Relaxed crystal structures

Gd3Ir2In4 (P-6), relaxed in r2SCAN:
{"group": "P-6", "cell": {"a": 7.787, "c": 3.931}, "sites": [["Gd", "3j", 0.0323, 0.4146, 0], ["Ir", "1a", 0, 0, 0], ["Ir", "1d", "1/3", "2/3", 0.5], ["In", "1f", "2/3", "1/3", 0.5], ["In", "3k", 0.0008, 0.7489, 0.5]]}

GdPt2In (P63/mmc), relaxed in r2SCAN:
{"group": "P6_3/mmc", "cell": {"a": 4.567, "c": 9.074}, "sites": [["Gd", "2c", "1/3", "2/3", 0.25], ["Pt", "4f", "1/3", "2/3", 0.5897], ["In", "2a", 0, 0, 0]]}

GdRhIn (P-62m), relaxed in r2SCAN:
{"group": "P-62m", "cell": {"a": 7.513, "c": 3.95}, "sites": [["Gd", "3f", 0.4087, 0, 0], ["Rh", "1a", 0, 0, 0], ["Rh", "2d", "1/3", "2/3", 0.5], ["In", "3g", 0.746, 0, 0.5]]}

GdRhIn2 (Cmcm), relaxed in r2SCAN:
{"group": "Cmcm", "cell": {"a": 4.413, "b": 10.147, "c": 7.814}, "sites": [["Gd", "4c", 0, 0.067, 0.25], ["Rh", "4c", 0, 0.7878, 0.25], ["In", "8f", 0, 0.3547, 0.0505]]}

GdAuIn (P-62m), relaxed in r2SCAN:
{"group": "P-62m", "cell": {"a": 7.729, "c": 4.05}, "sites": [["Gd", "3f", 0.4073, 0, 0], ["Au", "1a", 0, 0, 0], ["Au", "2d", "1/3", "2/3", 0.5], ["In", "3g", 0.7427, 0, 0.5]]}

GdIrIn (P-62m), relaxed in r2SCAN:
{"group": "P-62m", "cell": {"a": 7.473, "c": 4.013}, "sites": [["Gd", "3f", 0.4082, 0, 0], ["Ir", "1a", 0, 0, 0], ["Ir", "2d", "1/3", "2/3", 0.5], ["In", "3g", 0.7466, 0, 0.5]]}

Gd2Ni2In (Cmmm), relaxed in r2SCAN:
{"group": "Cmmm", "cell": {"a": 3.892, "b": 14.252, "c": 3.736}, "sites": [["Gd", "4i", 0, 0.1377, 0], ["Ni", "4j", 0, 0.3004, 0.5], ["In", "2c", 0.5, 0, 0.5]]}
